Relaxed surfaces of Ag2BeSnTe4 (I-4)

Miller indices refer to the conventional cell with roughly a = 6.3 Å, c = 12.0 Å. A slab's termination, or an adsorbate's site, needn't be the most stable one. Unless it was free, the lattice is the bulk crystal's, which may come from another functional.

A (101) slab (6 Ag, 3 Be, 3 Sn and 12 Te atoms), relaxed in r2SCAN+rVV10 with the first 11 atoms held:
24
Lattice="6.3105 0 0 -3.1553 6.7645 0 0 0 30.399" pbc="T T F"
Te 1.722 6.068 12.035
Ag 3.155 3.821 12.782
Te 1.447 1.703 13.285
Ag 0 6.467 14.177
Te -1.722 4.474 15.058
Sn 0 2.349 15.573
Te 4.864 0.096 16.332
Be 3.155 4.995 16.968
Te 1.722 3.124 17.617
Ag 3.155 0.877 18.364
Te -1.709 5.524 18.867
Te 0.983 4.506 7.436
Ag 3 6.001 8.144
Ag 2.855 3.17 8.927
Te 1.537 0.708 9.485
Sn 0.062 5.27 9.957
Te 4.875 3.047 10.734
Be 0.023 1.148 11.39
Ag 0.153 3.694 19.876
Te 4.724 1.594 20.499
Sn 3.149 6.132 21.195
Be 2.808 1.898 21.846
Te 1.685 3.975 22.139
Te 1.777 0.179 23.078

A (101) slab (12 Ag, 6 Be, 6 Sn and 24 Te atoms), relaxed in r2SCAN+rVV10 with the first 22 atoms held:
48
Lattice="7.4642 0 0 -2.1289 11.438 0 0 0 31.146" pbc="T T F"
Te -0.026 1.593 12.035
Te 2.642 7.312 12.035
Ag 4.797 1.244 12.782
Ag 0 6.963 12.782
Te 3.599 3.688 13.285
Te -1.197 9.407 13.285
Ag 1.064 2.985 14.177
Ag 3.732 8.704 14.177
Te -0.014 5.389 15.058
Te 2.653 11.108 15.058
Sn 4.797 4.726 15.573
Sn 0 10.445 15.573
Te 0.698 1.27 16.332
Te 3.366 6.989 16.332
Be 5.861 0.748 16.968
Be 1.064 6.467 16.968
Te 4.771 2.837 17.617
Te -0.026 8.556 17.617
Ag 2.129 2.489 18.364
Ag 4.797 8.208 18.364
Te 0.932 4.933 18.867
Te 3.599 10.652 18.867
Te 1.703 8.166 7.534
Te 6.289 2.919 7.564
Ag 6.677 0.457 8.328
Ag -0.398 7.449 9.011
Ag 4.205 1.989 9.127
Te 2.638 4.268 9.389
Te 5.35 9.707 9.532
Sn 2.623 9.074 9.869
Sn 0.049 3.505 9.968
Te 1.27 11.398 10.745
Te 6.018 5.713 10.811
Be 3.668 5.228 11.342
Be -1.061 10.96 11.36
Ag 5.921 4.089 19.809
Ag 1.125 9.665 19.805
Te 2.28 0.786 20.549
Te 4.724 6.56 20.582
Sn 6.99 0.487 21.044
Sn 2.067 5.9 21.188
Be 3.305 2.43 21.891
Be 5.707 8.214 21.883
Te 5.65 2.645 22.171
Te 0.599 8.064 22.227
Ag 2.426 10.06 22.182
Te 2.123 4.021 23.155
Te 4.916 10.052 23.153

A (114) slab (10 Ag, 5 Be, 5 Sn and 20 Te atoms), relaxed in r2SCAN+rVV10 with the first 13 atoms held:
40
Lattice="8.9245 0 0 4.4622 10.7447 0 0 0 26.8353" pbc="T T F"
Sn 4.462 7.038 12.056
Ag 8.924 7.038 12.056
Te 4.267 9.812 12.17
Te 9.12 9.796 12.181
Te 2.241 2.581 13.071
Te 6.684 2.257 13.288
Ag 6.693 10.558 13.299
Be 11.156 10.558 13.299
Ag 4.462 3.332 14.541
Sn 8.924 3.332 14.541
Te 4.657 6.09 14.665
Te 8.729 6.106 14.655
Te 11.165 9.62 15.556
Te 8.74 5.49 7.704
Te 11 9.97 7.877
Te 6.762 9.212 8.318
Ag 10.458 7.429 8.599
Be 7.409 7.006 8.975
Te 9.071 3.153 9.292
Ag 4.29 9.837 9.412
Te 4.123 2.645 9.516
Sn 8.883 10.63 9.508
Ag 6.641 3.059 10.605
Be 2.14 3.504 10.731
Te 11.198 5.951 10.818
Te 6.68 5.908 10.911
Te 6.84 9.27 15.748
Be 6.714 6.798 15.853
Ag 11.119 6.797 15.995
Ag 4.594 10.411 16.68
Te 4.339 2.386 17.187
Te 9.151 2.356 17.216
Sn 9.006 10.315 17.198
Be 2.308 3.46 17.626
Ag 6.753 3.541 17.664
Te 6.403 6.161 18.157
Sn 3.936 7.823 18.162
Te 11.058 5.597 18.583
Ag 8.798 7.25 18.719
Te 9.896 9.548 19.623

A (112) slab (6 Ag, 3 Be, 3 Sn and 12 Te atoms), relaxed in r2SCAN+rVV10 with the first 8 atoms held:
24
Lattice="7.4642 0 0 0 8.9245 0 0 0 22.6903" pbc="T T F"
Te 0.932 2.221 10.777
Te 4.782 4.657 11.097
Te 0.698 6.703 11.09
Te 4.771 8.729 11.112
Ag 2.129 0 11.913
Ag 5.861 2.231 11.913
Sn 2.129 4.462 11.913
Be 5.861 6.693 11.913
Te 3.635 6.735 7.141
Te 3.403 2.306 7.449
Te 0.014 0.299 7.47
Te 0.069 4.37 7.554
Sn 4.799 0.035 8.316
Ag 4.908 4.537 8.289
Ag 1.134 6.799 8.334
Be 1.107 2.346 8.355
Te 5.741 6.588 14.32
Ag 6.74 4.079 14.519
Te 1.677 0.123 14.72
Te 5.287 1.864 14.674
Te 1.976 4.212 14.722
Ag 3.081 6.767 14.686
Be 2.981 2.051 14.833
Sn 6.619 8.671 16.086

A (110) slab (24 Ag, 12 Be, 12 Sn and 48 Te atoms), relaxed in r2SCAN+rVV10 with the first 48 atoms held:
96
Lattice="8.9245 0 0 0 23.934 0 0 0 27.7867" pbc="T T F"
Te 6.684 1.639 11.467
Te 2.221 7.623 11.467
Te 6.684 13.606 11.467
Te 2.221 19.59 11.467
Sn 0 0 11.662
Ag 4.462 0 11.662
Ag 0 5.983 11.662
Sn 4.462 5.983 11.662
Sn 0 11.967 11.662
Ag 4.462 11.967 11.662
Ag 0 17.95 11.662
Sn 4.462 17.95 11.662
Te 2.241 1.639 11.857
Te 6.703 7.623 11.857
Te 2.241 13.606 11.857
Te 6.703 19.59 11.857
Be 2.231 2.992 13.893
Ag 6.693 2.992 13.893
Te 0.195 4.344 13.884
Te 4.267 4.344 13.903
Ag 2.231 8.975 13.893
Be 6.693 8.975 13.893
Te 4.657 10.328 13.884
Te 8.729 10.328 13.903
Be 2.231 14.959 13.893
Ag 6.693 14.959 13.893
Te 0.195 16.311 13.884
Te 4.267 16.311 13.903
Ag 2.231 20.942 13.893
Be 6.693 20.942 13.893
Te 4.657 22.295 13.884
Te 8.729 22.295 13.903
Te 2.221 1.639 15.929
Te 6.684 7.623 15.929
Te 2.221 13.606 15.929
Te 6.684 19.59 15.929
Ag 0 0 16.124
Sn 4.462 0 16.124
Sn 0 5.983 16.124
Ag 4.462 5.983 16.124
Ag 0 11.967 16.124
Sn 4.462 11.967 16.124
Sn 0 17.95 16.124
Ag 4.462 17.95 16.124
Te 6.703 1.639 16.32
Te 2.241 7.623 16.32
Te 6.703 13.606 16.32
Te 2.241 19.59 16.32
Te 2.027 7.815 7.344
Te 2.027 19.782 7.344
Te 4.255 0.824 7.989
Te 4.255 12.791 7.989
Sn 8.476 6.876 8.447
Sn 8.476 18.843 8.447
Ag 2.441 5.399 8.58
Ag 2.441 17.366 8.58
Ag 2.577 2.769 9.348
Te 0.026 4.215 9.296
Te 5.027 4.609 9.255
Te 0.403 10.618 9.279
Ag 2.577 14.736 9.348
Te 0.026 16.182 9.296
Te 5.027 16.576 9.255
Te 0.403 22.585 9.279
Be 2.325 9.09 9.378
Te 4.479 10.364 9.42
Be 2.325 21.057 9.378
Te 4.479 22.331 9.42
Ag 7.02 9.14 9.538
Ag 7.02 21.107 9.538
Be 5.294 2.216 9.593
Be 5.294 14.183 9.593
Ag 1.905 3.157 18.249
Be 3.631 8.2 18.194
Ag 1.905 15.124 18.249
Be 3.631 20.167 18.194
Be 6.6 3.106 18.409
Te 4.445 4.38 18.367
Ag 6.347 8.753 18.439
Be 6.6 15.073 18.409
Te 4.445 16.347 18.367
Ag 6.347 20.72 18.439
Te 8.522 4.635 18.508
Te 8.899 10.198 18.49
Te 3.898 10.592 18.532
Te 8.522 16.602 18.508
Te 8.899 22.165 18.49
Te 3.898 22.559 18.532
Ag 6.483 11.382 19.206
Ag 6.483 23.349 19.206
Sn 0.448 0.893 19.339
Sn 0.448 12.86 19.339
Te 4.67 6.807 19.798
Te 4.67 18.774 19.798
Te 6.897 1.831 20.442
Te 6.897 13.798 20.442
